Relaxed surfaces of SiPd4Mg3 (P4/mmm)

Miller indices refer to the conventional cell with roughly a = 3.1 Å, c = 12.0 Å. A slab's termination, or an adsorbate's site, needn't be the most stable one. Unless it was free, the lattice is the bulk crystal's, which may come from another functional.

A (2 0 11) slab (36 Mg, 48 Pd and 12 Si atoms), relaxed in r2SCAN+rVV10 with the first 38 atoms held:
96
Lattice="3.035 0 0 0 40.125 0 0 0 26.3308" pbc="T T F"
Pd 1.518 1.944 11.131
Pd 1.518 22.006 11.131
Si 0 3.993 11.18
Pd 1.518 6.042 11.23
Si 0 24.055 11.18
Pd 1.518 26.105 11.23
Mg 0 8.392 11.627
Mg 0 28.454 11.627
Pd 1.518 10.626 11.891
Pd 1.518 30.689 11.891
Mg 0 12.876 12.173
Mg 0 32.939 12.173
Pd 1.518 15.126 12.455
Pd 1.518 35.189 12.455
Mg 0 17.361 12.718
Mg 0 37.423 12.718
Pd 1.518 19.711 13.116
Pd 1.518 39.773 13.116
Si 0 1.697 13.165
Pd 1.518 3.746 13.215
Si 0 21.76 13.165
Pd 1.518 23.809 13.215
Mg 0 6.096 13.612
Mg 0 26.159 13.612
Pd 1.518 8.331 13.876
Pd 1.518 28.393 13.876
Mg 0 10.581 14.158
Mg 0 30.643 14.158
Pd 1.518 12.83 14.44
Pd 1.518 32.893 14.44
Mg 0 15.065 14.704
Mg 0 35.127 14.704
Pd 1.518 17.415 15.101
Pd 1.518 37.477 15.101
Pd 1.518 1.451 15.2
Si 0 19.464 15.151
Pd 1.518 21.513 15.2
Si 0 39.527 15.151
Pd 1.518 6.672 7.261
Si 0 8.651 7.344
Pd 1.518 10.562 7.452
Mg 0 12.998 7.565
Mg 0 33.458 7.74
Pd 1.518 15.258 8.078
Mg 0 17.558 8.117
Pd 1.518 35.569 8.12
Mg 0 37.793 8.102
Mg 0 1.996 8.564
Pd 1.518 19.782 8.641
Mg 0 22.02 8.591
Pd 1.518 39.938 8.674
Si 0 6.256 9.128
Pd 1.518 4.217 9.195
Pd 1.518 24.276 9.213
Si 0 26.346 9.18
Pd 1.518 28.274 9.373
Pd 1.518 8.326 9.45
Mg 0 30.642 9.517
Mg 0 10.683 9.646
Pd 1.518 12.902 9.865
Pd 1.518 32.897 9.867
Mg 0 15.179 10.214
Mg 0 35.259 10.245
Pd 1.518 17.411 10.437
Pd 1.518 37.503 10.435
Mg 0 19.662 10.758
Mg 0 39.736 10.784
Mg 0 23.846 15.547
Mg 0 3.795 15.572
Pd 1.518 6.045 15.894
Pd 1.518 26.079 15.896
Mg 0 8.278 16.116
Mg 0 28.323 16.086
Pd 1.518 10.554 16.465
Pd 1.518 30.685 16.464
Mg 0 12.774 16.685
Mg 0 32.94 16.814
Pd 1.518 15.131 16.88
Pd 1.518 35.308 16.958
Pd 1.518 19.239 17.136
Pd 1.518 39.306 17.118
Si 0 17.201 17.203
Si 0 37.236 17.151
Mg 0 1.437 17.74
Pd 1.518 3.675 17.69
Pd 1.518 23.644 17.657
Mg 0 21.461 17.767
Mg 0 5.899 18.214
Mg 0 25.789 18.229
Pd 1.518 28.013 18.211
Pd 1.518 8.199 18.253
Mg 0 30.124 18.591
Mg 0 10.459 18.766
Pd 1.518 12.894 18.879
Si 0 14.806 18.987
Pd 1.518 16.785 19.07

A (001) slab (6 Mg, 8 Pd and 2 Si atoms), relaxed in r2SCAN+rVV10:
16
Lattice="4.2922 0 0 0 4.2922 0 0 0 27.4433" pbc="T T F"
Si 0 0 7.57
Pd 2.146 0 8.582
Pd 0 2.146 8.582
Mg 2.146 2.146 10.279
Mg 0 0 10.428
Pd 2.146 0 12.028
Pd 0 2.146 12.028
Mg 0 0 13.738
Mg 2.146 2.146 13.705
Pd 2.146 0 15.416
Pd 0 2.146 15.416
Mg 2.146 2.146 17.015
Mg 0 0 17.164
Pd 2.146 0 18.861
Pd 0 2.146 18.861
Si 2.146 2.146 19.873
